Relaxed point defects in Te4Al3Ga (P3m1)

Each is one defect in a periodic cell, named by the atoms that it adds and removes. Nearby atoms may have rearranged, and its site needn't be the most stable one. Unless it was free, the lattice is the bulk crystal's, which may come from another functional.

One interstitial Al atom (Al22Ga7Te28, charge -1), loosely relaxed in r2SCAN+rVV10:
57
Lattice="8.1608 7.0674 0 -2.0402 10.6011 0 0 0 17.1901" pbc="T T T"
Te -0.039 2.37 0.03
Te 1.999 5.913 0.047
Te 6.086 5.91 0.047
Te -0.036 9.437 0.039
Te 4.037 9.431 0.043
Te 2.006 12.971 0.042
Te 6.088 12.972 0.037
Al 1.99 3.552 1.305
Al -0.047 7.085 1.317
Al 4.033 7.083 1.326
Al 8.12 7.087 1.314
Al 1.992 10.614 1.312
Al 6.073 10.614 1.304
Al 4.041 14.152 1.309
Al 1.995 3.545 3.866
Al -0.039 7.076 3.88
Al 4.033 7.075 3.89
Al 8.114 7.078 3.877
Al 1.991 10.611 3.871
Al 6.083 10.62 3.864
Al 4.033 14.142 3.867
Te -0.033 2.369 5.138
Te 6.084 5.89 5.144
Te -0.038 9.432 5.144
Te 4.052 9.448 5.133
Te 2 12.966 5.136
Te 6.082 12.972 5.136
Te 2.003 5.886 5.155
Te 2.153 8.179 8.492
Te -0.16 4.728 8.59
Te 6.085 8.174 8.611
Te -0.072 11.724 8.628
Te 4.061 4.622 8.67
Te 6.092 15.283 8.678
Te 4.018 11.828 8.754
Ga 1.888 3.561 9.805
Ga 0.095 7.147 9.809
Ga 4.084 6.987 9.921
Ga 1.956 10.472 9.902
Ga 6.094 10.499 9.938
Ga 6.078 17.619 9.926
Al 2.598 13.361 10.573
Ga 5.543 13.419 10.657
Al 2.288 3.416 12.245
Al -0.092 7.031 12.294
Al 4.008 7.127 12.406
Al 8.097 7.081 12.406
Al 6.108 10.749 12.388
Al 2.009 10.774 12.351
Al 4.02 14.134 12.614
Te 0.087 4.696 13.516
Te 1.944 8.305 13.567
Te 6.06 8.304 13.613
Te 4.002 4.811 13.748
Te -0.074 11.797 13.651
Te 6.14 15.348 13.705
Te 4.051 11.727 13.799

One interstitial Al atom (Al22Ga7Te28, charge -3), loosely relaxed in r2SCAN+rVV10:
57
Lattice="8.1608 7.0674 0 -2.0402 10.6011 0 0 0 17.1901" pbc="T T T"
Te -0.072 2.372 0.036
Te 6.1 5.873 0.016
Te -0.016 9.343 0.034
Te 4.057 9.424 0.039
Te 2.013 5.877 0.054
Te 6.105 12.945 0.059
Te 2.081 12.971 0.074
Al 2.003 3.5 1.285
Al 4.058 7.058 1.297
Al 1.99 10.587 1.288
Al 6.104 17.65 1.266
Al -0.042 7.028 1.373
Al 6.074 10.601 1.362
Al 4.102 14.144 1.367
Al 1.996 3.487 3.832
Al 1.988 10.561 3.836
Al 6.101 17.635 3.82
Al -0.041 6.996 3.918
Al 4.045 7.032 3.855
Al 6.068 10.591 3.903
Al 4.083 14.116 3.907
Te -0.02 2.312 5.112
Te 2.04 5.827 5.134
Te 6.109 5.89 5.125
Te -0.034 9.399 5.122
Te 4.031 9.382 5.123
Te 2.007 12.92 5.1
Te 6.088 12.915 5.213
Te -0.024 4.721 8.43
Te 4.21 4.717 8.416
Te 2.037 8.137 8.385
Te 6.068 8.318 8.392
Te 6.132 15.263 8.44
Te 4.106 11.793 8.492
Te 0.01 11.785 8.581
Ga 0.018 7.061 9.714
Ga 4.113 7.056 9.662
Ga 6.152 10.614 9.725
Ga 4.132 14.12 9.755
Ga 2.093 3.929 10.008
Ga 7.932 6.953 9.952
Ga 2.384 10.322 10.057
Al 0.079 11.833 11.113
Al 0.068 7.052 12.21
Al 4.094 7.08 12.163
Al 6.108 10.603 12.22
Al 4.115 14.175 12.247
Al 2.056 3.198 12.629
Al -1.686 10.848 12.585
Al 1.753 10.804 12.643
Te -0.028 4.707 13.506
Te 4.111 4.748 13.502
Te 2.067 8.238 13.508
Te 6.123 8.259 13.476
Te 4.091 11.82 13.528
Te 6.191 15.346 13.462
Te 0.014 11.819 14.629

One interstitial Al atom (Al22Ga7Te28, charge -2, atomic moments summing to 0.4 μB), loosely relaxed in r2SCAN+rVV10:
57
Lattice="8.1608 7.0674 0 -2.0402 10.6011 0 0 0 17.1901" pbc="T T T"
Te -0.083 2.309 0.02
Te 2.006 5.828 0.008
Te 6.098 5.831 0.004
Te -0.04 9.331 0.019
Te 2.05 12.915 0.046
Te 6.073 12.898 0.024
Al 1.988 3.46 1.257
Al -0.052 6.993 1.295
Al 4.047 7.01 1.267
Al 1.996 10.535 1.269
Al 6.046 10.546 1.312
Al 4.068 14.095 1.328
Al 6.075 17.611 1.277
Al 1.987 3.464 3.812
Al -0.045 6.99 3.849
Al 4.033 7.003 3.828
Al 1.992 10.54 3.829
Al 6.064 17.613 3.838
Al 6.055 10.552 3.86
Al 4.056 14.085 3.878
Te -0.04 2.301 5.101
Te 2.013 5.807 5.094
Te 6.074 5.845 5.128
Te -0.042 9.36 5.091
Te 4.027 9.35 5.107
Te 2 12.899 5.094
Te 6.099 12.891 5.147
Te 2.088 8.029 8.382
Te 0.093 11.571 8.405
Te 6.182 8.236 8.541
Te 6.044 15.187 8.5
Te 0.126 4.569 8.642
Te 4.188 11.717 8.565
Te 4.05 4.546 8.729
Ga -0.001 7.004 9.71
Ga 4.155 6.992 9.746
Ga 2.193 10.327 9.79
Ga -1.989 10.469 9.797
Ga 6.214 10.566 9.869
Ga 4.1 14.028 9.902
Ga 2.042 4.888 10.643
Al 0.084 12.367 10.875
Al 0.18 6.977 12.193
Al 4.041 7.068 12.22
Al 6.123 10.62 12.344
Al -1.687 10.895 12.34
Al 1.761 10.884 12.263
Al 4.164 14.2 12.363
Al 2.03 3.441 12.84
Te 6.174 8.226 13.447
Te 2.05 8.375 13.437
Te 6.284 15.423 13.386
Te 4.01 11.801 13.507
Te -0.119 4.801 13.735
Te 4.194 4.818 13.686
Te -0.026 11.834 14.347
Te 4.043 9.366 17.183

One interstitial Te atom (Al21Ga7Te29, charge +2), relaxed in r2SCAN+rVV10:
57
Lattice="8.1608 7.0674 0 -2.0402 10.6011 0 0 0 17.1901" pbc="T T T"
Al 2.019 10.483 1.048
Al 1.965 3.548 1.119
Al 4.108 14.137 1.121
Al -0.038 7.051 1.197
Al 4.063 7.063 1.176
Al 8.143 7.062 1.186
Al 6.101 10.573 1.182
Al 2.016 10.317 3.572
Al 1.782 3.664 3.659
Al 4.062 7.038 3.743
Al 8.134 7.072 3.75
Al 6.081 10.582 3.749
Al 4.267 14.236 3.668
Al -0.034 7.037 3.773
Te 1.997 12.921 4.33
Te 6.11 5.878 5.049
Te -0.023 9.412 5.012
Te 4.056 9.399 5.021
Te -0.032 2.346 5.058
Te 2.032 5.889 5.064
Te 6.098 12.923 5.071
Te 2.011 12.083 7.074
Te 6.146 15.327 8.635
Te 0.062 4.775 8.682
Te 4.114 4.828 8.68
Te 2.046 8.303 8.693
Te 6.119 8.267 8.683
Te 4.188 11.832 9.001
Te -0.053 11.863 9.067
Ga 7.99 6.944 10.025
Ga 0.021 7.13 9.987
Ga 4.079 7.135 10.013
Ga 6.376 10.525 10.032
Ga 4.1 14.341 10.031
Ga 2.119 3.778 10.059
Ga 2.094 10.5 10.158
Al 0.02 0.02 12.508
Al 2.095 3.644 12.521
Al 0.028 7.128 12.471
Al 4.082 7.109 12.493
Al 6.168 10.647 12.51
Al 4.11 14.238 12.503
Al 2.077 10.614 12.611
Te 0.022 4.779 13.729
Te 6.132 8.286 13.702
Te -0.002 11.856 13.695
Te 4.129 11.858 13.708
Te 4.119 4.778 13.786
Te 2.048 8.257 13.788
Te 6.158 15.357 13.755
Te 4.117 9.387 17.042
Te -0.03 2.325 17.08
Te 2.021 5.908 17.108
Te 6.114 5.896 17.103
Te -0.07 9.376 17.064
Te 6.125 12.914 17.097
Te 2.024 12.937 17.17

One interstitial Te atom (Al21Ga7Te29, charge +4), relaxed in r2SCAN+rVV10:
57
Lattice="8.1608 7.0674 0 -2.0402 10.6011 0 0 0 17.1901" pbc="T T T"
Al 6.122 17.657 0.911
Al 2.043 3.508 1.185
Al -0.012 7.082 1.198
Al 4.079 7.064 1.184
Al 2.014 10.602 1.206
Al 6.127 10.593 1.211
Al 4.061 14.13 1.209
Al -2.033 10.581 3.415
Al 2.164 3.563 3.762
Al -0.019 6.924 3.77
Al 3.963 7.129 3.761
Al 6.005 10.621 3.786
Al 2.104 10.673 3.787
Al 4.088 14.003 3.793
Te 0.013 2.289 4.816
Te 6.162 5.913 4.812
Te -0.043 9.419 4.842
Te 2.04 5.866 5.104
Te 4.057 9.407 5.121
Te 6.126 12.928 5.134
Te 2.049 12.954 5.157
Te -2.037 10.589 6.921
Te 4.058 4.713 8.54
Te -0.003 4.754 8.551
Te 2.09 8.258 8.569
Te 4.082 11.807 8.589
Te 6.171 8.252 8.873
Te -0.038 11.751 8.905
Te 6.113 15.384 8.917
Ga 2.016 3.691 9.913
Ga 0.162 7.047 9.918
Ga 4.021 6.972 9.925
Ga 2.19 10.517 9.946
Ga 6.151 10.782 9.934
Ga 3.924 14.095 9.945
Ga 0.001 0.027 10.334
Al 2.06 3.541 12.413
Al 0.007 7.073 12.416
Al 4.109 7.057 12.425
Al 2.054 10.599 12.441
Al 6.141 10.593 12.425
Al 4.081 14.154 12.442
Al 0.005 0.014 12.766
Te 0.009 4.716 13.627
Te 2.05 8.233 13.632
Te 4.097 11.784 13.632
Te 4.075 4.72 13.664
Te 0.08 11.835 13.734
Te 6.128 15.237 13.735
Te 6.044 8.296 13.752
Te -0.001 2.42 17.067
Te 6.059 5.839 17.071
Te 0.071 9.38 17.052
Te 2.052 12.938 17.14
Te 2.032 5.882 17.173
Te 4.078 9.435 17.174
Te 6.118 12.954 17.179

One interstitial Te atom (Al21Ga7Te29, charge -2), loosely relaxed in r2SCAN+rVV10:
57
Lattice="8.1608 7.0674 0 -2.0402 10.6011 0 0 0 17.1901" pbc="T T T"
Te 4.098 9.503 0.034
Al 0.035 0.118 1.027
Al 0.118 6.933 1.038
Al 2.27 3.344 1.085
Al 1.978 10.812 1.08
Al 6.127 10.827 1.133
Al 4.335 7.065 1.161
Al 5.563 14.955 1.666
Te 3.378 13.632 2.211
Al -0.329 7.119 3.523
Al 6.062 17.438 3.556
Al 2.062 3.377 3.679
Al 4.109 7.009 3.695
Al 6.101 10.698 3.693
Al 1.929 10.764 3.659
Al 3.914 14.027 4.619
Te 1.972 5.847 4.742
Te 4.011 9.466 4.812
Te -0.082 2.265 4.855
Te -0.021 9.368 4.893
Te 6.104 5.993 5.199
Te 6.222 12.888 5.257
Te 1.721 12.795 5.46
Te 1.941 8.202 8.529
Te 6.001 8.239 8.517
Te 6.026 15.257 8.544
Te -0.062 4.651 8.556
Te 3.983 4.676 8.573
Te -0.147 11.698 8.598
Te 3.985 11.727 8.589
Ga 1.963 3.466 9.843
Ga -0.073 7.014 9.814
Ga 4 7.047 9.815
Ga 7.996 7.004 9.812
Ga 1.939 10.538 9.837
Ga 6.061 10.559 9.836
Ga 4 14.096 9.832
Al 1.964 3.47 12.314
Al -0.073 7.021 12.294
Al 4.003 7.035 12.297
Al 8.012 7.012 12.268
Al 1.942 10.551 12.313
Al 6.05 10.556 12.31
Al 4.005 14.089 12.308
Te 4.001 4.677 13.546
Te -0.155 11.695 13.518
Te 6.04 15.27 13.541
Te -0.073 4.671 13.557
Te 1.952 8.198 13.568
Te 6.013 8.214 13.583
Te 3.993 11.728 13.55
Te 1.773 12.743 16.527
Te 6.266 5.938 16.934
Te 6.253 13.037 16.876
Te -0.016 2.513 17.07
Te 0.058 9.358 17.109
Te 2.303 5.827 17.179

One interstitial Te atom (Al21Ga7Te29, charge +1, atomic moments summing to 0.6 μB), relaxed in r2SCAN+rVV10:
57
Lattice="8.1608 7.0674 0 -2.0402 10.6011 0 0 0 17.1901" pbc="T T T"
Al 1.994 3.562 1.08
Al 2.053 10.491 1.066
Al 4.17 14.16 1.102
Al 0.029 7.049 1.163
Al 4.104 7.056 1.177
Al -2.013 10.597 1.176
Al 6.148 10.55 1.174
Al 1.922 3.641 3.606
Al 2.091 10.38 3.589
Al 4.378 14.267 3.631
Al 0.063 7.012 3.733
Al 4.12 7.054 3.747
Al -2.002 10.607 3.739
Al 6.141 10.568 3.744
Te 2.154 12.97 4.303
Te 0.066 2.355 5.024
Te 2.111 5.863 5.043
Te 6.183 5.894 5.04
Te 0.043 9.384 4.967
Te 4.11 9.412 5.035
Te 6.191 12.928 5.03
Te 1.104 12.34 6.923
Te 0.016 4.746 8.714
Te 4.069 4.783 8.739
Te 2.006 8.292 8.706
Te 6.09 8.298 8.714
Te 4.049 11.816 8.724
Te 6.093 15.332 8.686
Te -0.077 11.789 9.427
Ga -0.007 7.11 9.995
Ga 4.06 7.134 10.008
Ga 6.15 10.654 10.002
Ga 4.069 14.171 9.996
Ga 7.878 6.934 10.112
Ga 2.046 3.799 10.154
Ga 2.214 10.501 10.151
Al 0.017 7.114 12.481
Al 4.084 7.108 12.495
Al 6.129 10.665 12.492
Al 4.089 14.157 12.479
Al 2.068 3.663 12.602
Al 8.111 7.071 12.565
Al 2.131 10.597 12.599
Te 6.092 8.321 13.743
Te 0.004 11.816 13.675
Te -0.026 4.78 13.774
Te 4.146 4.771 13.788
Te 2.04 8.243 13.789
Te 4.119 11.842 13.802
Te 6.119 15.309 13.752
Te 0.008 2.316 17.046
Te -0.025 9.386 17.047
Te 2.081 5.918 17.059
Te 6.159 5.917 17.08
Te 4.142 9.384 17.053
Te 6.18 12.897 17.101
Te 2.078 12.942 17.168

One interstitial Te atom (Al21Ga7Te29, charge +3, atomic moments summing to 0.6 μB), relaxed in r2SCAN+rVV10:
57
Lattice="8.1608 7.0674 0 -2.0402 10.6011 0 0 0 17.1901" pbc="T T T"
Al 8.141 7.103 0.918
Al 2.047 3.592 1.102
Al 4.055 7.14 1.139
Al 6.077 10.671 1.135
Al -0.04 7.141 1.166
Al 2.008 10.666 1.161
Al 4.052 14.201 1.176
Al -0.019 0.099 3.421
Al 2.15 3.708 3.656
Al -0.047 7.066 3.738
Al 3.953 7.238 3.706
Al 2.07 10.768 3.73
Al 5.957 10.766 3.688
Al 4.067 14.148 3.757
Te -0.014 2.491 4.648
Te 6.128 6.053 4.813
Te -0.062 9.553 4.845
Te 2.025 5.981 5.044
Te 4.04 9.522 5.057
Te 6.097 13.042 5.085
Te 2.012 13.069 5.071
Te -0.026 0.201 6.949
Te 0.042 4.645 8.601
Te 4.105 4.575 8.623
Te 2.081 8.13 8.633
Te 4.109 11.697 8.66
Te 6.135 15.178 8.891
Te 6.191 8.128 8.981
Te -0.012 11.627 8.964
Ga 2.04 3.567 9.974
Ga 4.001 6.839 9.975
Ga 0.125 6.933 10.004
Ga 2.228 10.393 9.991
Ga 6.198 10.68 9.982
Ga 4.02 13.991 10.04
Ga -1.993 10.371 10.326
Al 2.07 3.477 12.465
Al 0.04 6.982 12.485
Al 4.118 6.987 12.465
Al 2.076 10.526 12.478
Al 6.165 10.539 12.467
Al 4.093 14.063 12.515
Al -2.006 10.505 12.754
Te 0.025 4.633 13.707
Te 4.088 4.658 13.715
Te 2.072 8.173 13.687
Te 6.088 8.214 13.744
Te 4.112 11.692 13.698
Te 0.085 11.751 13.748
Te 6.15 15.161 13.793
Te 6.045 5.91 17.039
Te 0.046 9.446 17.03
Te -0.022 2.461 17.056
Te 2.009 5.969 17.11
Te 4.051 9.491 17.093
Te 2.055 13 17.085
Te 6.095 13.029 17.115

One interstitial Te atom (Al21Ga7Te29, charge -1, atomic moments summing to 0.4 μB), loosely relaxed in r2SCAN+rVV10:
57
Lattice="8.1608 7.0674 0 -2.0402 10.6011 0 0 0 17.1901" pbc="T T T"
Te 4.107 9.507 0.034
Te 2.264 5.858 0.051
Al -0.004 0.041 1.028
Al 2.282 3.358 1.098
Al 0.09 6.999 1.051
Al 2.019 10.851 1.094
Al 4.35 7.069 1.163
Al 6.113 10.833 1.159
Al 5.517 14.903 1.433
Te 3.458 13.638 2.268
Al -0.247 7.076 3.605
Al 6.003 17.486 3.615
Al 2.091 3.382 3.68
Al 4.145 7.025 3.702
Al 6.067 10.736 3.711
Al 1.946 10.762 3.674
Te 1.988 5.859 4.745
Al 3.948 14.027 4.695
Te -0.084 2.279 4.819
Te 4.013 9.464 4.845
Te -0.047 9.391 4.877
Te 6.09 5.996 5.258
Te 6.256 12.886 5.314
Te 1.735 12.799 5.466
Te 1.935 8.197 8.512
Te 5.997 8.239 8.519
Te -0.064 4.641 8.552
Te 3.971 4.674 8.564
Te -0.156 11.692 8.591
Te 3.977 11.722 8.581
Te 6.017 15.252 8.552
Ga 1.961 3.458 9.834
Ga -0.072 7.008 9.802
Ga 3.989 7.045 9.804
Ga 7.993 7.004 9.812
Ga 1.93 10.53 9.825
Ga 6.052 10.559 9.826
Ga 3.986 14.089 9.824
Al 1.965 3.456 12.3
Al -0.072 7.012 12.279
Al 3.987 7.028 12.283
Al 8.012 7.009 12.266
Al 1.934 10.539 12.301
Al 6.036 10.557 12.294
Al 3.989 14.082 12.297
Te -0.073 4.656 13.531
Te 3.987 4.674 13.536
Te -0.153 11.688 13.512
Te 3.98 11.724 13.538
Te 6.033 15.257 13.515
Te 1.943 8.19 13.561
Te 6.002 8.212 13.555
Te 1.799 12.785 16.552
Te 6.233 5.941 16.848
Te 6.317 13 16.817
Te 0.074 9.403 17.111
Te -0.011 2.474 17.167

Ga in place of one Te atom (Al21Ga8Te27, charge +1), relaxed in r2SCAN+rVV10:
56
Lattice="8.1608 7.0674 0 -2.0402 10.6011 0 0 0 17.1901" pbc="T T T"
Te 0.001 2.351 0.003
Te 2.035 5.886 0.026
Te 6.123 5.888 0.017
Te -0.001 9.427 0.006
Te 4.087 9.429 0.012
Te 2.04 12.957 0.006
Te 6.122 12.956 0.027
Al 2.03 3.524 1.281
Al -0.009 7.081 1.288
Al 4.074 7.072 1.278
Al 8.155 7.07 1.286
Al 2.031 10.603 1.273
Al 6.122 10.596 1.288
Al 4.064 14.133 1.287
Al 2.023 3.533 3.844
Al 4.068 7.067 3.837
Al 2.032 10.603 3.836
Al 0.001 7.083 3.85
Al 8.153 7.07 3.853
Al 6.125 10.598 3.853
Al 4.053 14.129 3.851
Te 0.01 2.351 5.136
Te 2.04 5.89 5.109
Te 6.113 5.886 5.106
Te 0.008 9.44 5.127
Te 4.079 9.423 5.096
Te 2.016 12.945 5.12
Te 6.124 12.967 5.095
Te 4.005 4.584 8.54
Te 2.031 8.247 8.543
Te 6.016 8.231 8.536
Te 4.143 11.832 8.521
Te -0.045 4.749 8.565
Te 6.138 15.467 8.564
Ga 0.13 11.707 9.28
Ga 3.992 6.997 9.843
Ga 8.004 7.211 9.849
Ga 2.207 10.597 9.836
Ga 6.088 10.607 9.846
Ga 4.089 14.17 9.84
Ga 1.896 3.672 9.891
Ga -0.019 7.172 9.854
Al 4.093 7.013 12.328
Al 0.034 7.061 12.333
Al 2.194 10.535 12.318
Al 6.118 10.582 12.327
Al 4.12 14.109 12.324
Al 2.059 3.481 12.39
Al -2.009 10.614 12.35
Te -0.003 4.691 13.568
Te 4.106 4.668 13.582
Te 2.074 8.202 13.606
Te 6.118 8.227 13.579
Te 0.078 11.716 13.559
Te 4.135 11.787 13.635
Te 6.14 15.315 13.566

Ga in place of one Te atom (Al21Ga8Te27, charge +3), loosely relaxed in r2SCAN+rVV10:
56
Lattice="8.1608 7.0674 0 -2.0402 10.6011 0 0 0 17.1901" pbc="T T T"
Te 0.068 9.462 -0.001
Te 2.072 12.908 0.008
Al 6.148 10.583 1.147
Al 0.074 6.971 1.184
Al 4.125 7.051 1.234
Al 4.212 14.163 1.185
Al 2.069 3.561 1.264
Al 2.158 10.55 1.301
Al -2.035 10.597 1.259
Al 6.194 10.563 3.739
Al 2.081 3.536 3.829
Al 0.059 7.077 3.766
Al 4.125 7.062 3.803
Al -2.001 10.591 3.822
Al 4.102 14.118 3.769
Al 2.113 10.58 3.856
Te 6.167 5.859 5.045
Te 6.179 12.933 4.964
Te 0.043 2.349 5.059
Te 2.082 5.898 5.058
Te 0.054 9.401 5.055
Te 4.185 9.415 5.066
Te 2.096 12.953 5.059
Te -0.059 11.799 8.471
Te -0.117 4.754 8.644
Te 6.007 8.288 8.649
Te 6.064 15.316 8.605
Te 4.021 4.768 8.673
Te 3.969 11.817 8.73
Te 1.962 8.325 8.753
Ga 1.959 3.494 9.726
Ga 8.145 7.124 9.724
Ga -0.072 7.085 9.929
Ga 6.041 10.625 9.936
Ga 1.873 10.713 9.932
Ga 4.044 14.192 9.925
Ga 4.011 7.106 9.963
Al 1.997 3.637 12.239
Al 7.93 6.99 12.204
Al -0.044 7.099 12.401
Al 3.971 7.123 12.443
Al 6.06 10.624 12.41
Al 4.024 14.205 12.403
Al 1.857 10.788 12.485
Te 0.001 4.68 13.647
Te 3.952 4.688 13.661
Te 6.11 8.233 13.659
Te 1.921 8.364 13.679
Te 3.998 11.867 13.682
Te 6.099 15.409 13.668
Ga 0.342 11.652 15.133
Te 0.133 2.303 17.089
Te 2.123 5.862 17.094
Te 6.175 5.895 17.105
Te 4.127 9.388 17.092
Te 6.195 12.934 17.064

Ga in place of one Te atom (Al21Ga8Te27, charge -1), relaxed in r2SCAN+rVV10:
56
Lattice="8.1608 7.0674 0 -2.0402 10.6011 0 0 0 17.1901" pbc="T T T"
Te 0.001 2.352 0.002
Te 2.035 5.889 0.028
Te 6.122 5.887 0.019
Te 0.002 9.426 0.002
Te 4.082 9.427 0.017
Te 2.04 12.953 0.003
Te 6.122 12.956 0.026
Al 2.031 3.524 1.283
Al -0.011 7.081 1.295
Al 4.073 7.07 1.286
Al 8.159 7.07 1.285
Al 2.027 10.604 1.285
Al 6.121 10.595 1.291
Al 4.063 14.131 1.293
Al 0.002 0.006 3.848
Al 2.031 3.532 3.845
Al 4.07 7.065 3.843
Al 2.027 10.608 3.848
Al -0.004 7.078 3.858
Al 6.122 10.595 3.854
Al 4.056 14.127 3.856
Te 0.014 2.353 5.135
Te 2.043 5.885 5.114
Te 6.126 5.891 5.102
Te 0.004 9.436 5.138
Te 4.076 9.421 5.102
Te 2.02 12.952 5.141
Te 6.12 12.958 5.104
Te 4.135 4.746 8.608
Te -0.005 4.766 8.62
Te 2.042 8.197 8.615
Te 6.083 8.28 8.586
Te 4.107 11.755 8.606
Te 6.085 15.298 8.615
Ga 0.009 11.786 9.173
Ga 0.015 0.026 9.74
Ga 2.075 3.522 9.737
Ga 2.021 10.596 9.763
Ga -0.01 7.098 9.881
Ga 4.111 7.076 9.883
Ga 6.156 10.607 9.869
Ga 4.087 14.097 9.878
Al 2.06 3.59 12.234
Al 8.108 7.046 12.237
Al 2.096 10.563 12.253
Al 0.004 7.074 12.358
Al 4.102 7.066 12.361
Al 6.128 10.595 12.351
Al 4.094 14.115 12.36
Te -0.004 11.779 13.465
Te 0.006 4.707 13.595
Te 4.087 4.703 13.606
Te 2.043 8.241 13.614
Te 6.124 8.25 13.627
Te 4.081 11.76 13.62
Te 6.116 15.326 13.609

Ga in place of one Te atom (Al21Ga8Te27, charge -3), loosely relaxed in r2SCAN+rVV10:
56
Lattice="8.1608 7.0674 0 -2.0402 10.6011 0 0 0 17.1901" pbc="T T T"
Al 2.023 3.493 1.144
Al -0.035 7.066 1.213
Al 4.063 7.055 1.195
Al 1.995 10.6 1.15
Al 6.111 10.591 1.201
Al 4.059 14.083 1.204
Al 6.109 17.653 1.162
Al 2.021 3.518 3.714
Al 8.145 7.062 3.73
Al 2.007 10.607 3.72
Al -0.037 7.052 3.77
Al 4.059 7.062 3.752
Al 6.091 10.618 3.761
Al 4.081 14.127 3.761
Te -0.008 2.352 5.012
Te 2.033 5.868 5.021
Te 6.114 5.893 5.028
Te -0.013 9.427 5.025
Te 4.053 9.421 5.016
Te 2.023 12.953 5.017
Te 6.107 12.951 5.088
Te 0.014 11.792 8.589
Te 0.045 4.706 8.699
Te 4.061 4.708 8.674
Te 6.166 8.25 8.672
Te 2.047 8.293 8.692
Te 4.062 11.78 8.679
Te 6.133 15.369 8.705
Ga 0.024 7.077 9.945
Ga 4.111 7.08 9.917
Ga 6.134 10.617 9.936
Ga 4.1 14.147 9.936
Ga 2.078 3.462 10.084
Ga -1.941 10.673 10.09
Ga 1.997 10.665 10.082
Al 0.018 7.073 12.421
Al 4.109 7.073 12.382
Al 6.125 10.62 12.418
Al 4.102 14.128 12.417
Al 2.069 3.013 12.595
Al -1.589 10.888 12.613
Al 1.629 10.875 12.603
Te 4.061 4.707 13.544
Te 0.04 4.703 13.556
Te 6.146 8.248 13.568
Te 2.065 8.287 13.551
Te 4.052 11.759 13.593
Te 6.123 15.371 13.553
Ga 0.024 11.776 14.315
Te 2.031 12.938 17.035
Te -0.022 2.331 17.059
Te 2.023 5.883 17.131
Te 6.104 5.859 17.13
Te -0.019 9.391 17.063
Te 4.068 9.413 17.125
Te 6.117 12.942 17.11

Ga in place of one Te atom (Al21Ga8Te27, charge +2, atomic moments summing to 0.5 μB), loosely relaxed in r2SCAN+rVV10:
56
Lattice="8.1608 7.0674 0 -2.0402 10.6011 0 0 0 17.1901" pbc="T T T"
Te 0.073 9.396 0.041
Te 2.126 12.923 0.043
Al 0.071 6.944 1.214
Al 4.15 7.034 1.222
Al 6.161 10.58 1.153
Al 4.237 14.158 1.209
Al 2.089 3.544 1.254
Al 2.16 10.54 1.287
Al -2.027 10.571 1.256
Al 6.194 10.57 3.744
Al 2.088 3.536 3.812
Al 0.064 7.042 3.785
Al 4.14 7.043 3.793
Al -1.999 10.583 3.816
Al 2.12 10.57 3.836
Al 4.144 14.123 3.778
Te 0.064 9.389 5.042
Te 6.187 12.919 5.015
Te 2.113 12.95 5.032
Te 0.052 2.349 5.05
Te 2.106 5.886 5.075
Te 6.178 5.858 5.069
Te 4.186 9.399 5.056
Te -0.076 11.837 8.39
Te -0.131 4.754 8.672
Te 3.982 4.773 8.69
Te 1.947 8.321 8.723
Te 6.001 8.3 8.698
Te 3.964 11.87 8.736
Te 6.067 15.352 8.663
Ga 0.01 0.101 9.755
Ga 1.935 3.487 9.785
Ga 1.846 10.732 9.865
Ga -0.066 7.084 9.952
Ga 3.984 7.11 9.955
Ga 6.004 10.655 9.965
Ga 4.027 14.246 9.957
Al 0.218 0.291 12.257
Al 1.86 3.163 12.283
Al -0.028 7.071 12.431
Al 3.964 7.081 12.435
Al 5.966 10.623 12.443
Al 1.638 10.899 12.406
Al 4.03 14.301 12.437
Te -0.042 4.618 13.609
Te 3.828 4.602 13.573
Te 6.15 8.205 13.578
Te 1.935 8.42 13.619
Te 3.892 11.906 13.619
Te 6.163 15.541 13.579
Ga 0.337 11.614 15.175
Te 0.127 2.293 17.105
Te 2.128 5.857 17.108
Te 6.189 5.871 17.092
Te 4.142 9.379 17.098
Te 6.201 12.926 17.06

Ga in place of one Te atom (Al21Ga8Te27, charge -2, atomic moments summing to 0.4 μB), loosely relaxed in r2SCAN+rVV10:
56
Lattice="8.1608 7.0674 0 -2.0402 10.6011 0 0 0 17.1901" pbc="T T T"
Al 2.01 3.506 1.18
Al -0.032 7.046 1.229
Al 4.052 7.046 1.207
Al 8.134 7.044 1.188
Al 1.997 10.583 1.191
Al 6.093 10.594 1.215
Al 4.066 14.108 1.216
Al 2.01 3.519 3.747
Al -0.031 7.043 3.785
Al 4.049 7.052 3.768
Al 8.136 7.053 3.754
Al 2.002 10.59 3.754
Al 6.085 10.605 3.775
Al 4.062 14.118 3.776
Te -0.021 2.344 5.027
Te 2.026 5.864 5.048
Te 6.104 5.88 5.039
Te -0.021 9.409 5.04
Te 4.051 9.41 5.033
Te 2.016 12.943 5.03
Te 6.101 12.947 5.077
Te 0.04 11.765 8.537
Te 0.041 4.718 8.683
Te 4.079 4.703 8.678
Te 2.064 8.292 8.702
Te 6.146 8.258 8.66
Te 4.095 11.816 8.668
Te 6.154 15.376 8.717
Ga 4.116 7.067 9.926
Ga 6.142 10.618 9.925
Ga 0.095 0.098 10.006
Ga 2.074 3.445 9.984
Ga 0.04 7.077 9.956
Ga 2.048 10.676 10.024
Ga 4.123 14.166 9.951
Al 2.02 2.905 12.442
Al 4.056 7.029 12.392
Al 0.033 7.077 12.429
Al 6.126 10.62 12.406
Al 4.127 14.21 12.431
Al 0.303 0.422 12.508
Al 1.804 10.956 12.528
Te 3.986 4.616 13.546
Te 0.073 4.65 13.544
Te 2.06 8.353 13.549
Te 6.181 15.486 13.544
Te 6.086 8.242 13.594
Te 4.128 11.839 13.625
Ga 0.038 11.621 14.284
Te -0.035 2.333 17.11
Te 2.017 5.876 17.128
Te 6.095 5.861 17.124
Te -0.022 9.383 17.112
Te 4.06 9.407 17.138
Te 2.036 12.938 17.112
Te 6.109 12.943 17.122
